Relaxed point defects in HfTiN2 (R-3m)

Each is one defect in a periodic cell, named by the atoms that it adds and removes. Nearby atoms may have rearranged, and its site needn't be the most stable one. Unless it was free, the lattice is the bulk crystal's, which may come from another functional.

One interstitial H atom (HHf13N26Ti13), relaxed in r2SCAN with the lattice free:
53
Lattice="-4.6857 -4.5088 5.0477 -6.2475 1.8035 -5.0477 -9.3713 -9.0175 -5.0477" pbc="T T T"
N -14.068 -6.321 -8.809
Ti -14.034 -8.121 -7.575
Ti -12.512 -5.405 -7.58
N -17.178 -9.915 -6.36
N -10.926 -4.502 -6.36
N -12.494 -7.231 -6.346
N -9.357 -1.796 -6.346
Hf -15.613 -9.021 -5.055
Hf -10.938 -6.303 -5.069
Hf -12.47 -9.033 -5.033
Hf -14.053 -6.321 -5.048
Hf -9.366 -3.602 -5.048
Hf -7.809 -0.875 -5.033
N -15.628 -10.824 -3.758
N -14.044 -8.124 -3.762
N -12.496 -5.404 -3.759
N -9.367 -5.403 -3.758
N -10.939 -2.712 -3.759
N -7.809 -2.693 -3.762
N -10.933 -7.98 -3.704
N -6.128 -0.07 -3.704
Ti -10.933 -9.921 -2.562
Ti -14.082 -9.918 -2.534
Ti -15.616 -7.234 -2.532
Ti -12.502 -7.194 -2.527
Ti -9.356 -7.195 -2.534
Ti -10.94 -4.516 -2.538
Ti -7.794 -4.499 -2.532
Ti -9.385 -1.823 -2.527
Ti -6.236 -1.828 -2.534
N -14.063 -11.742 -1.295
N -12.491 -9.024 -1.312
N -9.377 -9.02 -1.312
N -10.944 -6.3 -1.295
N -7.805 -6.324 -1.313
N -9.385 -3.601 -1.298
N -6.257 -3.607 -1.313
N -4.667 -0.9 -1.295
Hf -12.499 -10.826 -0.007
Hf -10.933 -8.112 -0.007
Hf -9.358 -5.412 -0.021
Hf -6.247 -5.412 -0.028
Hf -7.816 -2.706 -0.001
Hf -4.692 -2.717 -0.021
Hf -0.024 -0.016 0.014
H -1.561 -0.903 0.719
N -10.933 -9.921 1.285
N -9.364 -7.223 1.29
N -7.801 -4.513 1.289
N -3.242 -1.874 1.344
Ti -7.81 -6.304 2.51
Ti -6.238 -3.612 2.51
N -6.247 -5.412 3.636

One Ti vacancy (Hf15N30Ti14), relaxed in r2SCAN:
59
Lattice="4.6791 -6.3034 -5.0355 3.1194 -7.2039 5.0355 -7.7985 -0.9005 -5.0355" pbc="T T T"
Ti -1.563 -8.091 -7.552
Ti -3.116 -5.416 -7.554
N -1.565 -9.902 -6.323
N -3.115 -7.202 -6.319
N -0.011 -7.198 -6.329
N -4.685 -4.514 -6.33
Hf 0.035 -9.027 -5.091
Hf -3.131 -3.567 -5.089
Hf -3.127 -8.971 -4.961
Hf -4.641 -6.326 -4.952
Hf -1.579 -6.317 -4.971
Hf 1.56 -6.303 -5.035
Hf -6.227 -3.637 -4.982
N 1.555 -13.509 -3.752
N -1.492 -8.143 -3.788
N -3.112 -5.321 -3.779
N 0.005 -10.81 -3.748
N 3.113 -10.816 -3.745
N 1.559 -8.103 -3.748
N 4.683 -8.09 -3.74
N 0.007 -5.394 -3.735
N 3.131 -5.409 -3.742
N -4.673 -2.69 -3.741
N -1.561 -2.7 -3.745
Ti 3.1 -12.617 -2.517
Ti 1.545 -9.904 -2.545
Ti 4.694 -9.907 -2.491
Ti -1.592 -9.831 -2.515
Ti -0.055 -7.221 -2.522
Ti 3.138 -7.194 -2.519
Ti -4.647 -4.576 -2.521
Ti -1.587 -4.536 -2.516
Ti 1.553 -4.5 -2.498
Ti -3.112 -1.804 -2.538
N 1.556 -11.721 -1.295
N 4.68 -11.708 -1.288
N -3.127 -9.087 -1.256
N -0.022 -8.991 -1.341
N 3.126 -8.994 -1.29
N -1.485 -6.259 -1.264
N 1.569 -6.296 -1.291
N -3.09 -3.61 -1.319
N 0.002 -3.604 -1.291
N -1.567 -0.91 -1.301
N -4.747 -6.265 -1.248
Hf -4.66 -8.091 -0.065
Hf -1.598 -8.082 -0.083
Hf -3.112 -5.437 -0.075
Hf 3.095 -10.796 -0.007
Hf 1.519 -8.111 -0.042
Hf 0.04 -5.396 0.042
Hf -1.536 -2.712 0.007
Hf 6.204 -10.784 0.055
N 4.65 -9.897 1.319
N -0.009 -7.211 1.291
N 3.045 -7.248 1.264
N 1.582 -4.516 1.341
Ti 3.147 -8.971 2.516
Ti 1.615 -6.286 2.522

One Hf vacancy (Hf14N30Ti15), relaxed in r2SCAN:
59
Lattice="4.6791 -6.3034 -5.0355 3.1194 -7.2039 5.0355 -7.7985 -0.9005 -5.0355" pbc="T T T"
Ti -1.64 -8.062 -7.627
Ti -3.118 -5.49 -7.615
N -1.55 -9.91 -6.325
N -3.118 -7.205 -6.328
N 0.009 -7.209 -6.326
N -4.692 -4.5 -6.337
Hf 0.02 -9.012 -5.054
Hf -3.132 -3.592 -5.071
Hf 1.519 -11.77 -5.034
Hf -1.538 -6.3 -5.038
Hf 1.661 -6.301 -5.025
Hf -6.289 -3.509 -5.034
N -4.704 -2.686 -3.76
N 1.607 -13.479 -3.686
N 0.016 -10.82 -3.746
N 3.116 -10.803 -3.743
N 4.67 -8.157 -3.681
N -1.557 -8.108 -3.744
N 1.568 -8.109 -3.737
N -3.125 -5.4 -3.747
N 0.012 -5.413 -3.734
N 3.085 -5.383 -3.674
N -1.565 -2.698 -3.739
Ti -1.501 -9.934 -2.551
Ti 3.184 -7.167 -2.565
Ti -4.69 -4.442 -2.553
Ti -3.187 -1.817 -2.551
Ti 3.187 -12.591 -2.485
Ti 4.69 -9.966 -2.482
Ti 1.604 -9.926 -2.506
Ti -3.184 -7.241 -2.47
Ti 0 -7.204 -2.518
Ti -1.604 -4.482 -2.53
Ti 1.501 -4.474 -2.484
N -3.085 -9.025 -1.362
N -4.67 -6.25 -1.355
N 1.565 -11.709 -1.297
N 4.704 -11.722 -1.276
N -0.012 -8.995 -1.302
N 3.125 -9.008 -1.289
N -1.568 -6.299 -1.299
N 1.557 -6.3 -1.291
N -3.116 -3.604 -1.292
N -0.016 -3.588 -1.289
N -1.607 -0.929 -1.349
Hf 6.289 -10.899 -0.002
Hf 3.132 -10.816 0.035
Hf -1.661 -8.107 -0.01
Hf 1.538 -8.108 0.002
Hf 4.69 -8.123 0
Hf -0.02 -5.396 0.019
Hf 3.108 -5.385 0
Hf -1.519 -2.638 -0.002
N 4.692 -9.908 1.301
N -0.009 -7.199 1.29
N 3.118 -7.203 1.292
N 1.55 -4.498 1.29
Ti 3.118 -8.918 2.58
Ti 1.64 -6.345 2.592
